Relaxed structures: Fm-3m GeTe(100) on Pa-3 PtP2(100)

2 cells of GeTe(100) on 1 of PtP2(100), with [010] along [010]; the film is strained by −3.9% and −3.9% in the plane and −2.1% along its normal. The learned potential PET-MAD placed the film on the substrate, for up to three pairs of terminations. DFT then relaxed up to 6 Å on each side of the interface, with the rest of the substrate held and the rest of the film rigid, and the same atoms of each slab alone.

The interface (16 Ge, 32 P, 16 Pt and 16 Te atoms), relaxed in r2SCAN+rVV10:
80
Lattice="5.7128 0 0 0 5.7128 0 0 0 57.6" pbc="T T F"
P 5.02 0.727 6.662
P 3.548 3.588 6.667
Pt 2.9 0.003 7.344
Pt 5.668 2.86 7.342
P 2.221 2.241 7.764
P 0.633 5.098 7.766
P 5.078 2.217 9.487
P 3.492 5.073 9.49
Pt 2.852 2.851 10.1
Pt 0.004 5.709 10.101
P 2.219 0.636 10.708
P 0.638 3.492 10.706
P 5.085 0.628 12.312
P 3.484 3.484 12.312
Pt 2.856 0 12.94
Pt 0 2.856 12.94
P 2.228 2.228 13.568
P 0.628 5.085 13.568
P 5.085 2.228 15.168
P 3.484 5.085 15.168
Pt 0 0 15.796
Pt 2.856 2.856 15.796
P 2.228 0.628 16.424
P 0.628 3.484 16.424
P 5.085 0.628 18.025
P 3.484 3.484 18.025
Pt 2.856 0 18.653
Pt 0 2.856 18.653
P 2.228 2.228 19.281
P 0.628 5.085 19.281
P 5.085 2.228 20.881
P 3.484 5.085 20.881
Pt 0 0 21.509
Pt 2.856 2.856 21.509
P 2.228 0.628 22.137
P 0.628 3.484 22.137
P 5.079 0.631 23.736
P 3.489 3.487 23.736
Pt 5.709 2.85 24.369
Pt 2.859 5.706 24.369
P 2.223 2.219 24.978
P 0.632 5.075 24.977
P 5.057 2.204 26.625
P 3.509 5.061 26.624
Pt 2.825 2.842 27.177
Pt 0.028 5.698 27.176
P 2.229 0.653 27.775
P 0.623 3.51 27.776
Ge 2.671 0.403 30.14
Te 5.578 0.546 30.127
Ge 0.189 3.26 30.145
Te 3.015 3.402 30.113
Ge 5.642 0.527 33.117
Ge 2.93 3.381 33.127
Te 2.859 0.645 33.321
Te 0.055 3.503 33.32
Te 0.03 0.696 36.201
Ge 2.886 0.696 36.201
Ge 0.03 3.553 36.201
Te 2.886 3.553 36.201
Ge 0.03 0.696 39.113
Te 2.886 0.696 39.113
Te 0.03 3.553 39.113
Ge 2.886 3.553 39.113
Te 0.03 0.696 42.024
Ge 2.886 0.696 42.024
Ge 0.03 3.553 42.024
Te 2.886 3.553 42.024
Ge 0.03 0.696 44.935
Te 2.886 0.696 44.935
Te 0.03 3.553 44.935
Ge 2.886 3.553 44.935
Te 0.066 0.661 47.929
Te 2.922 3.517 47.929
Ge 2.853 0.705 48.08
Ge 5.71 3.561 48.08
Ge 5.665 0.769 50.703
Ge 2.809 3.626 50.703
Te 2.941 0.662 50.953
Te 0.085 3.518 50.953

The strained slab of Fm-3m GeTe(100) alone (16 Ge and 16 Te atoms), relaxed in r2SCAN+rVV10:
32
Lattice="5.7128 0 0 0 5.7128 0 0 0 34.56" pbc="T T F"
Te 0.058 0.554 6.894
Te 2.914 3.41 6.894
Ge 2.807 0.644 7.165
Ge 5.664 3.499 7.165
Ge 5.692 0.613 9.757
Ge 2.837 3.47 9.756
Te 2.909 0.549 9.91
Te 0.053 3.405 9.909
Te 0.029 0.573 12.915
Ge 2.886 0.573 12.915
Ge 0.029 3.43 12.915
Te 2.886 3.43 12.915
Ge 0.029 0.573 15.826
Te 2.886 0.573 15.826
Te 0.029 3.43 15.826
Ge 2.886 3.43 15.826
Te 0.029 0.573 18.737
Ge 2.886 0.573 18.737
Ge 0.029 3.43 18.737
Te 2.886 3.43 18.737
Ge 0.029 0.573 21.648
Te 2.886 0.573 21.648
Te 0.029 3.43 21.648
Ge 2.886 3.43 21.648
Te 0.065 0.537 24.643
Te 2.922 3.394 24.643
Ge 2.853 0.582 24.794
Ge 5.71 3.438 24.794
Ge 5.665 0.646 27.416
Ge 2.809 3.502 27.416
Te 2.941 0.538 27.666
Te 0.084 3.395 27.666
